Relaxed point defects in SbGaO4 (I41md)

Each is one defect in a periodic cell, named by the atoms that it adds and removes. Nearby atoms may have rearranged, and its site needn't be the most stable one. Unless it was free, the lattice is the bulk crystal's, which may come from another functional.

Ga in place of one Sb atom (Ga17O64Sb15, charge -1, atomic moments summing to 0.8 μB), loosely relaxed in r2SCAN:
96
Lattice="6.5091 -6.5091 6.0912 6.5091 6.5091 6.0912 -6.5091 -6.5091 6.0912" pbc="T T T"
O 1.288 0 1.484
Ga 0 0.001 2.938
O 0.001 -1.959 3.015
Sb -3.254 -3.26 3.075
Sb 3.254 -3.26 3.075
Ga 0 -3.254 4.504
O 4.535 -3.257 4.545
O -1.962 -3.245 4.542
O 1.962 -3.247 4.542
O 4.535 3.258 4.544
O 1.247 0.001 4.56
Sb 3.251 0 4.599
Ga -3.254 -3.258 6.036
Ga 3.254 -3.258 6.036
Sb 0 -6.509 6.113
O -3.23 -5.217 6.071
O 3.232 -5.217 6.071
O -0.001 -4.501 6.083
O 6.509 -4.508 6.096
O 0.001 -2.009 6.087
O 3.252 -1.289 6.066
Sb 0 0 6.127
Sb 6.51 0 6.12
O 3.253 1.289 6.067
O 6.51 4.507 6.096
Ga -3.275 -6.509 7.554
O -1.287 -6.51 7.589
O 1.287 -6.509 7.589
Ga 3.276 -6.509 7.554
O 5.221 -6.51 7.575
O -2.004 -3.254 7.609
O 2.005 -3.255 7.608
O 4.496 -3.256 7.609
Sb 6.509 -3.276 7.614
O 1.288 0.001 7.594
Ga 3.252 0 7.56
O 5.22 -0.001 7.589
O 7.799 0 7.589
O 4.496 3.257 7.609
Sb 6.509 3.275 7.614
Sb 0 -3.26 7.651
O 0.001 -8.481 9.126
O -3.252 -7.761 9.133
O 3.251 -7.76 9.133
Ga 0.001 -6.509 9.08
O -3.25 -5.258 9.132
O 3.251 -5.259 9.133
O 0 -4.538 9.126
O 6.509 -4.55 9.106
O 0.001 -1.971 9.107
O 6.51 -1.981 9.094
O 3.272 -1.253 9.123
O 9.745 -1.253 9.123
Ga 0 0 9.135
Ga 6.509 0 9.082
O 3.274 1.252 9.123
O 9.746 1.252 9.123
O 6.509 1.982 9.094
Sb 3.255 -3.25 9.166
Sb 9.763 -3.249 9.166
Ga 0.001 -9.813 10.627
O 1.974 -9.768 10.636
O 1.974 -3.252 10.636
O 4.547 -3.263 10.633
Ga 6.509 -3.256 10.595
O 8.472 -3.264 10.633
Ga 0 -3.206 10.627
O 1.256 0.001 10.643
O -1.253 -6.51 10.652
O 1.254 -6.509 10.652
Sb 3.258 -6.509 10.69
O 5.262 -6.51 10.651
Sb 3.202 0 10.689
O 5.248 0 10.651
O 7.77 0.001 10.651
Sb 9.817 -0.001 10.689
Ga 3.255 -3.251 12.127
Ga 9.764 -3.251 12.127
O 0.001 -8.503 12.168
O 3.256 -7.799 12.158
O 3.257 -5.22 12.158
O 0 -4.516 12.168
O 6.509 -4.5 12.179
O 6.51 -2.009 12.174
O 3.278 -1.292 12.162
O 9.739 -1.292 12.162
Ga 0 -0.001 12.169
O 2.014 -9.766 13.7
Ga 3.257 -6.509 13.651
O 5.222 -6.51 13.685
O 2.014 -3.254 13.7
O 4.505 -3.254 13.7
O 8.514 -3.256 13.7
Sb 6.51 -3.249 13.742
O 6.509 -4.539 15.197
O 5.254 -6.51 16.733

Sb in place of one O atom (Ga16O63Sb17, charge +1), loosely relaxed in r2SCAN:
96
Lattice="6.5091 -6.5091 6.0912 6.5091 6.5091 6.0912 -6.5091 -6.5091 6.0912" pbc="T T T"
Sb 0.044 -0.084 0.253
O 1.391 -0.232 1.751
Sb -3.179 -3.26 3.053
O -0.042 -2.019 3.082
Ga -0.016 -0.035 3.103
Sb 3.271 3.264 3.087
O 4.458 -3.463 4.52
Ga -0.022 -3.293 4.537
O -1.95 -3.296 4.568
O 1.931 -3.257 4.575
O 1.241 -0.089 4.62
Sb 3.164 0.115 4.605
O 4.551 3.194 4.561
O 3.479 -1.319 5.935
O 3.265 -5.267 6.088
O -3.313 -5.239 6.067
O 0.032 -4.534 6.085
Ga -3.172 -3.254 6.088
Ga 3.135 -3.346 6.102
O -0.031 -2.024 6.088
O 3.217 1.299 6.119
O 6.497 4.471 6.118
Sb -0.013 -0.013 6.151
Sb 6.594 0.092 6.172
O 1.335 -0.143 7.544
Ga -3.22 -6.536 7.555
O -1.26 -6.487 7.578
O 1.324 -6.544 7.563
Ga 3.282 -6.546 7.589
O -1.958 -3.292 7.626
Sb -0.004 -3.268 7.629
O 4.396 -3.272 7.617
O 1.956 -3.232 7.624
Ga 3.316 -0.034 7.563
O 7.835 -0.017 7.634
O 5.256 0.07 7.6
O 4.513 3.253 7.582
Sb 6.501 -3.42 7.661
Sb 6.491 3.244 7.686
O 5.191 -6.616 7.771
Ga 0.116 -6.4 9.024
Ga 0.001 -0.175 9.031
O -0.073 -8.418 9.123
O -3.255 -5.268 9.117
O 3.23 -5.272 9.148
O 0.032 -4.53 9.117
O -0.012 -2.031 9.138
O 6.496 -2.04 9.094
O 3.312 -1.258 9.115
Ga 6.524 -0.08 9.092
O 9.695 1.219 9.11
O 3.336 1.267 9.09
O 6.554 1.932 9.121
Sb 9.637 3.171 9.138
O 3.22 -7.785 9.179
Sb 3.247 -3.263 9.183
O -3.001 -7.84 9.286
O 6.532 -4.62 9.272
O 1.336 0.147 10.432
O 2.059 -9.825 10.631
Ga -1.266 -8.332 10.598
O -1.259 -6.421 10.632
O 1.262 -6.429 10.644
Ga 0.004 -3.263 10.621
Ga 6.509 -3.279 10.617
O 5.281 -0.004 10.65
Sb 3.256 -6.501 10.706
O 5.244 -6.541 10.715
O 4.534 -3.273 10.656
O 8.494 -3.272 10.657
O 1.963 -3.237 10.651
O 7.789 -0.052 10.656
Sb 3.292 0.001 10.652
Sb 9.812 -0.03 10.683
Sb 0.338 -10.819 10.86
O -0.105 -8.322 12.049
Ga 3.27 -3.256 12.123
Ga 9.749 -3.229 12.134
O 3.249 -1.282 12.139
O 3.231 -7.812 12.152
O 3.245 -5.228 12.191
O 0.027 -4.473 12.191
O 6.52 -4.517 12.21
O 6.492 -2.006 12.171
O 9.821 -1.299 12.168
Sb 6.533 -0.009 12.189
O 2.101 -9.747 13.721
Ga 3.264 -6.555 13.656
O 5.212 -6.576 13.687
O 4.483 -3.266 13.74
O 1.976 -3.218 13.674
Sb 6.493 -3.212 13.719
O 8.503 -3.194 13.737
O 6.574 -4.661 14.997
O 3.272 -7.778 15.226
O 5.253 -6.477 16.636

Sb in place of one O atom (Ga16O63Sb17, charge +3), loosely relaxed in r2SCAN:
96
Lattice="6.5091 -6.5091 6.0912 6.5091 6.5091 6.0912 -6.5091 -6.5091 6.0912" pbc="T T T"
O 1.363 0.085 1.38
O 0.229 -2.025 2.984
O 2.967 1.263 3.053
O -1.913 -3.001 4.391
Ga 0.115 -3.321 4.541
O 4.559 -3.195 4.524
O 4.509 3.263 4.521
O 2.016 -3.247 4.556
O 1.355 -0.105 4.72
Sb 3.336 -0.023 4.654
O -3.162 -5.173 6.026
Ga 3.288 -3.227 6.036
Sb -0.016 -6.44 6.12
O 3.301 -5.184 6.053
O -0.03 -4.471 6.079
O -0.014 -1.997 6.073
O 3.339 -1.286 6.109
Sb 6.49 -0.008 6.135
O 3.318 1.323 6.082
O 6.52 4.508 6.114
Ga -3.151 -6.503 7.525
Ga 3.142 -6.383 7.515
O -1.272 -6.447 7.622
O 1.262 -6.44 7.592
O -1.968 -3.244 7.604
O 1.987 -3.246 7.592
O 4.447 -3.222 7.607
Sb 6.496 -3.207 7.591
O 1.298 0.014 7.603
Ga 3.258 -0.005 7.567
O 5.224 0.022 7.601
O 7.793 0.052 7.579
Sb 6.595 3.157 7.602
O 5.235 -6.497 7.665
Sb 0.014 -3.226 7.655
O 4.564 3.465 7.705
O 0.066 -8.475 9.095
Ga 5.137 -7.75 9.132
O -3.245 -7.714 9.125
O 3.252 -7.713 9.125
Ga 0.009 -6.493 9.083
Sb 7.153 -5.539 9.099
O 3.238 -5.232 9.139
O 0.007 -4.519 9.126
Sb 3.233 -3.211 9.146
O 0.012 -1.947 9.125
O 6.518 -1.894 9.136
O 3.261 -1.227 9.142
O 9.732 -1.2 9.134
Ga 0.013 0 9.086
Ga 6.515 0.019 9.092
O 3.294 1.241 9.126
O 6.516 1.952 9.125
Sb -3.224 -9.733 9.159
Ga -0.009 -9.777 10.577
O 5.192 -6.558 10.648
O -1.228 -6.482 10.629
O 4.597 -3.289 10.579
O 8.405 -3.283 10.569
Ga 0.009 -3.226 10.588
O 1.995 -3.239 10.649
O 1.985 -9.757 10.652
O 1.216 -6.486 10.659
Ga 6.484 -2.937 10.696
O 1.267 -0.024 10.652
Sb 3.258 0.006 10.692
O 5.261 -0.001 10.664
O 7.761 0.043 10.68
Sb 9.755 0.033 10.682
Sb 3.156 -6.387 10.756
O -0.059 -11.064 12.032
Ga 3.305 -9.692 12.116
O 0 -8.503 12.139
O -0.027 -4.509 12.133
O 6.497 -4.482 12.128
Ga 3.299 -3.214 12.116
Ga 9.76 -3.224 12.099
O 3.235 -7.732 12.156
O 3.27 -5.148 12.208
O 3.298 -1.274 12.164
O 9.743 -1.255 12.167
Sb 6.502 -6.513 12.252
O 6.516 -1.929 12.257
O 2.095 -9.681 13.646
Ga 3.248 -6.468 13.676
O 5.214 -6.491 13.695
O 2.05 -3.257 13.682
Sb 6.503 -3.276 13.735
O 8.524 -3.267 13.653
O 4.525 -3.216 13.694
Sb 3.264 -9.674 15.215
O 3.266 -5.224 15.229
O 6.548 -4.55 15.193
Sb 9.673 -3.338 15.235
O 5.236 -6.57 16.716
Sb 6.472 -6.511 18.238

Sb in place of one O atom (Ga16O63Sb17, charge +5), loosely relaxed in r2SCAN:
96
Lattice="6.5091 -6.5091 6.0912 6.5091 6.5091 6.0912 -6.5091 -6.5091 6.0912" pbc="T T T"
O 1.371 0.047 1.472
O 0.206 -2.024 3.005
O 3.024 1.26 3.046
O -1.917 -3.043 4.42
Ga 0.095 -3.335 4.526
O 2.006 -3.259 4.542
O 4.512 3.27 4.542
O 4.568 -3.225 4.552
O 1.312 0.022 4.58
Sb 3.375 -0.07 4.663
O -3.17 -5.193 6.045
Ga 3.254 -3.261 6.03
Ga -3.204 -3.216 5.995
Ga 3.282 3.267 6.045
Sb 6.476 -6.51 6.122
Sb -0.007 -6.444 6.107
O 3.27 -5.189 6.061
O -0.038 -4.463 6.081
O 6.49 -4.482 6.132
O 0.009 -1.977 6.053
O 3.275 -1.317 6.111
Sb 6.503 0.068 6.115
O 3.311 1.289 6.067
O 6.533 4.524 6.121
Ga -3.117 -6.566 7.504
Ga 3.141 -6.406 7.51
Sb 6.462 -3.035 7.491
O -1.258 -6.463 7.61
O 5.196 -6.49 7.64
O 1.266 -6.44 7.582
O 4.534 -3.291 7.638
O -2.029 -3.219 7.591
Sb 0.013 -3.206 7.639
O 2.017 -3.244 7.599
O 5.228 -0.061 7.581
O 1.282 0.025 7.575
Ga 3.24 -0.009 7.572
O 7.78 -0.002 7.583
Sb 6.594 3.187 7.613
O 4.559 3.428 7.68
O 0.069 -8.466 9.097
O -3.225 -7.727 9.138
O 3.294 -7.719 9.137
Ga 5.183 -7.644 9.123
Ga 0.026 -6.482 9.064
Sb 7.45 -5.324 9.111
O 3.233 -5.237 9.139
O -0.022 -4.494 9.101
O 6.511 -2.005 9.113
O -0.01 -1.931 9.115
O 3.246 -1.244 9.137
O 9.712 -1.199 9.131
Ga 6.505 0.033 9.082
O 3.298 1.229 9.122
O 6.498 1.948 9.104
Sb 3.193 3.171 9.147
Sb -3.213 -9.756 9.166
Sb 3.227 -3.229 9.17
Ga 0.001 -9.775 10.55
O 8.376 -3.391 10.524
O 1.98 -9.785 10.648
O -1.214 -6.455 10.617
O 5.217 -6.487 10.628
O 1.219 -6.444 10.642
O 4.578 -3.296 10.599
Ga 0.021 -3.207 10.582
O 5.266 -0.042 10.645
O 7.749 0.018 10.649
O 1.981 -3.246 10.657
Ga 6.439 -2.984 10.738
O 1.246 0.033 10.692
Sb 3.25 0.002 10.688
Sb 9.755 0.039 10.689
Sb 3.155 -6.396 10.755
O 0.019 -8.434 12.046
O -0.032 -4.475 12.138
O 6.495 -4.475 12.134
Ga 3.28 -3.229 12.134
O 3.28 -1.291 12.147
O 9.716 -1.274 12.143
O 3.215 -7.759 12.157
Sb 6.467 -6.494 12.243
O 3.252 -5.164 12.213
O 6.538 -1.935 12.247
O 1.939 -9.836 13.734
Ga 3.246 -6.465 13.669
O 5.201 -6.494 13.697
O 2.05 -3.259 13.698
Sb 6.514 -3.262 13.743
O 8.533 -3.279 13.663
O 4.53 -3.217 13.698
Sb 3.29 -9.638 15.24
Ga 6.513 -6.496 15.185
O 3.265 -5.24 15.228
O 6.538 -4.548 15.2
O 5.249 -6.499 16.762

Sb in place of one O atom (Ga16O63Sb17, charge +2, atomic moments summing to 0.8 μB), loosely relaxed in r2SCAN:
96
Lattice="6.5091 -6.5091 6.0912 6.5091 6.5091 6.0912 -6.5091 -6.5091 6.0912" pbc="T T T"
O 1.345 -0.131 1.612
O -0.033 -1.998 3.038
Ga -0.025 -0.025 3.049
Sb -3.178 -3.259 3.054
Sb 3.275 3.268 3.088
O 4.479 -3.465 4.521
Ga -0.016 -3.276 4.528
O -1.946 -3.297 4.559
O 1.939 -3.25 4.57
O 1.228 -0.096 4.594
Sb 3.14 0.145 4.606
O 4.552 3.165 4.562
O 3.485 -1.313 5.91
Sb 0.021 -6.516 6.106
O 3.241 -5.262 6.081
O -3.29 -5.23 6.064
O 0.041 -4.53 6.082
Ga 3.131 -3.344 6.108
Ga -3.153 -3.248 6.099
O -0.034 -2.022 6.081
O 3.195 1.301 6.135
O 6.489 4.442 6.095
Sb 6.535 6.372 6.209
Ga -3.208 -6.526 7.55
O 1.335 -0.147 7.55
O 1.324 -6.566 7.569
O -1.252 -6.492 7.593
Ga 3.274 -6.534 7.584
O -1.951 -3.295 7.633
Sb 0.001 -3.263 7.627
O 4.397 -3.263 7.62
O 1.959 -3.217 7.624
Ga 3.315 -0.034 7.574
O 7.839 -0.04 7.636
O 5.255 0.057 7.598
O 4.515 3.226 7.583
O 5.218 -6.524 7.662
Sb 6.503 -3.434 7.695
Sb 6.494 3.218 7.679
Ga 0.122 -6.41 9.031
Ga 0.024 -0.169 9.038
O -3.287 -5.268 9.102
O 3.237 -5.275 9.142
O 0.051 -4.538 9.105
O -0.018 -2.03 9.147
O 6.493 -2.043 9.108
O 3.294 -1.251 9.129
Ga 6.524 -0.087 9.094
O 9.72 1.207 9.126
O 3.267 1.258 9.122
O 6.562 1.931 9.128
Sb 9.638 3.159 9.133
O -0.093 -8.453 9.159
O 3.27 -7.78 9.159
Sb 3.247 -3.264 9.186
O -3.035 -7.83 9.272
O 6.537 -4.623 9.291
O 2.057 -9.781 10.645
Ga -1.358 -8.279 10.596
O 1.268 -6.456 10.642
O -1.267 -6.39 10.63
Ga 0.007 -3.306 10.607
Ga 6.51 -3.274 10.636
O 1.298 0.055 10.573
Sb 3.267 -6.505 10.702
O 5.252 -6.541 10.694
O 4.536 -3.274 10.658
O 8.497 -3.262 10.66
O 1.965 -3.245 10.654
O 7.782 -0.066 10.658
Sb 3.305 -0.011 10.677
O 5.286 -0.004 10.651
Sb 9.785 -0.036 10.697
Sb 0.31 -10.664 10.876
O -0.132 -8.354 12.008
Ga 3.276 -3.269 12.122
Ga 9.748 -3.232 12.137
O 3.256 -7.812 12.154
Sb 6.493 -6.523 12.234
O 3.248 -5.236 12.19
O 0.04 -4.495 12.191
O 6.529 -4.52 12.222
O 6.486 -2.009 12.186
O 3.269 -1.291 12.161
O 9.838 -1.303 12.176
Sb 0.092 -6.443 12.261
O 2.104 -9.727 13.726
Ga 3.277 -6.559 13.656
O 5.227 -6.559 13.703
O 4.487 -3.288 13.749
O 1.978 -3.221 13.67
Sb 6.493 -3.222 13.731
O 8.502 -3.187 13.749
O 6.605 -4.663 15.049
O 3.309 -7.771 15.24
O 5.274 -6.495 16.711

Sb in place of one O atom (Ga16O63Sb17, charge +4, atomic moments summing to 0.8 μB), loosely relaxed in r2SCAN:
96
Lattice="6.5091 -6.5091 6.0912 6.5091 6.5091 6.0912 -6.5091 -6.5091 6.0912" pbc="T T T"
O 1.372 0.051 1.418
O 0.232 -2.021 2.992
O 2.963 1.262 3.051
O -1.916 -3 4.385
Ga 0.115 -3.332 4.533
O 4.565 -3.207 4.536
O 4.51 3.262 4.524
O 2.016 -3.255 4.551
O 1.325 -0.05 4.648
Sb 3.353 -0.03 4.65
O -3.164 -5.179 6.032
Ga 3.276 -3.237 6.035
Sb -0.014 -6.442 6.115
O 3.302 -5.185 6.06
O -0.037 -4.467 6.077
O -0.006 -1.99 6.06
O 3.298 -1.291 6.1
Sb 6.495 0.025 6.127
O 3.311 1.313 6.074
O 6.522 4.51 6.115
Ga -3.134 -6.522 7.52
Ga 3.141 -6.385 7.518
O -1.265 -6.449 7.62
O 1.263 -6.438 7.584
O -1.997 -3.235 7.601
Sb 0.009 -3.218 7.647
O 1.998 -3.242 7.592
O 4.481 -3.241 7.616
Sb 6.483 -3.138 7.55
O 1.289 0.02 7.585
Ga 3.25 -0.006 7.566
O 5.224 -0.01 7.593
O 7.79 0.031 7.58
Sb 6.602 3.167 7.608
O 5.253 -6.494 7.691
O 4.565 3.467 7.709
O 0.071 -8.471 9.097
Ga 5.126 -7.774 9.131
O -3.236 -7.718 9.132
O 3.245 -7.712 9.128
Ga 0.022 -6.488 9.076
Sb 7.23 -5.504 9.102
O 3.237 -5.229 9.137
O 0.001 -4.508 9.114
O 0.007 -1.939 9.119
O 6.519 -1.942 9.127
O 3.252 -1.231 9.139
O 9.727 -1.201 9.133
Ga 0.013 0.005 9.09
Ga 6.513 0.02 9.087
O 3.292 1.235 9.125
O 6.511 1.948 9.116
Sb -3.217 -9.742 9.162
Sb 3.229 -3.214 9.155
Ga -0.008 -9.774 10.569
O -1.22 -6.47 10.623
O 5.221 -6.528 10.611
O 4.592 -3.29 10.582
O 8.4 -3.296 10.572
Ga 0.012 -3.219 10.583
O 1.979 -9.769 10.657
O 1.221 -6.467 10.655
O 1.991 -3.24 10.654
Ga 6.472 -2.963 10.716
O 1.259 -0.001 10.672
Sb 3.256 0.003 10.692
O 5.265 -0.02 10.653
O 7.758 0.029 10.67
Sb 9.757 0.035 10.687
Sb 3.161 -6.387 10.751
O -0.038 -11.039 12.117
Ga 3.296 -9.703 12.11
O 0.004 -8.476 12.107
O -0.031 -4.495 12.136
O 6.493 -4.483 12.131
Ga 3.297 -3.218 12.121
Ga 9.768 -3.223 12.106
O 3.243 -7.739 12.151
Sb 6.478 -6.508 12.249
O 3.276 -5.154 12.207
O 3.296 -1.279 12.16
O 9.752 -1.254 12.168
Sb 12.98 -0.01 12.175
O 6.518 -1.932 12.255
O 2.034 -9.732 13.669
Ga 3.248 -6.467 13.674
O 5.208 -6.492 13.7
O 2.055 -3.261 13.686
Sb 6.505 -3.27 13.74
O 8.525 -3.272 13.651
O 4.528 -3.218 13.697
Sb 3.261 -9.665 15.227
O 3.267 -5.23 15.231
O 6.551 -4.548 15.199
Sb 9.668 -3.345 15.236
O 5.245 -6.536 16.735

Sb in place of one Ga atom (Ga15O64Sb17, charge +2), loosely relaxed in r2SCAN:
96
Lattice="6.5091 -6.5091 6.0912 6.5091 6.5091 6.0912 -6.5091 -6.5091 6.0912" pbc="T T T"
O 1.284 -0.001 1.495
O 0 -1.957 3.023
O 3.226 -1.24 3.038
Sb 0.003 0.002 2.995
O 3.225 1.242 3.038
Sb -3.252 -3.26 3.076
Sb 3.257 -3.261 3.076
Ga 0.002 -3.305 4.544
O 4.542 -3.25 4.546
O -1.953 -3.25 4.541
O 1.958 -3.247 4.54
O 4.542 3.251 4.545
O 1.242 0.002 4.563
Sb 3.311 0.002 4.599
Ga -3.25 -3.256 6.034
Ga 3.253 -3.256 6.034
Sb 0.002 -6.508 6.119
O -3.267 -5.226 6.073
O 3.27 -5.226 6.072
O 0.003 -4.505 6.099
O 6.512 -4.515 6.095
O 0.003 -1.993 6.083
O 3.243 -1.282 6.06
Sb 6.512 0.001 6.121
O 3.244 1.284 6.061
O 6.511 4.518 6.094
Sb 0.002 0.002 6.19
Ga -3.185 -6.509 7.554
O -1.272 -6.508 7.592
O 1.276 -6.508 7.593
Ga 3.19 -6.508 7.554
O 5.23 -6.507 7.585
O -2.009 -3.254 7.607
O 2.014 -3.255 7.608
O 4.519 -3.266 7.61
Sb 6.512 -3.211 7.612
O 1.303 0.001 7.61
Ga 3.266 0.001 7.561
O 5.228 0.001 7.587
O 7.794 0.001 7.588
Sb 6.511 3.214 7.612
O 4.519 3.267 7.61
Sb 0.003 -3.251 7.651
O 0.001 -8.474 9.111
O 3.29 -7.75 9.129
Ga 0.002 -6.508 9.077
O 3.289 -5.267 9.128
O 0.002 -4.542 9.11
O 6.512 -4.549 9.113
O 0.002 -1.96 9.115
O 6.511 -1.98 9.113
O 3.268 -1.246 9.132
O 9.754 -1.246 9.131
Ga 0.001 0.001 9.083
Ga 6.51 0.001 9.08
O 3.268 1.248 9.132
O 9.754 1.248 9.131
O 6.511 1.982 9.111
Sb 3.257 -3.247 9.168
Sb 9.766 -3.247 9.168
Ga 0.002 -9.762 10.59
O 1.972 -9.758 10.636
O -1.23 -6.508 10.647
O 1.234 -6.508 10.646
Ga 0.002 -3.255 10.589
O 1.972 -3.258 10.636
O 4.556 -3.26 10.632
O 8.467 -3.26 10.632
Ga 6.512 -3.202 10.636
O 1.26 0.001 10.638
Sb 3.202 -6.508 10.69
O 5.272 -6.507 10.653
Sb 3.272 0.001 10.687
O 5.271 0.002 10.653
O 7.751 0.001 10.652
Sb 9.75 0.001 10.686
Ga 3.26 -3.251 12.125
Ga 9.762 -3.252 12.125
Sb 0.003 0.002 12.137
O 0.002 -8.508 12.152
O 3.27 -7.792 12.151
O 3.269 -5.225 12.152
O 0.003 -4.508 12.152
O 6.511 -4.513 12.174
O 6.511 -2.001 12.19
O 3.243 -1.281 12.163
O 9.78 -1.281 12.163
O 1.995 -9.775 13.701
Ga 3.247 -6.509 13.652
O 5.21 -6.508 13.7
O 4.5 -3.253 13.698
Sb 6.512 -3.256 13.743
O 8.523 -3.252 13.699
O 1.994 -3.24 13.702
O 6.511 -4.547 15.206
O 5.253 -6.508 16.73
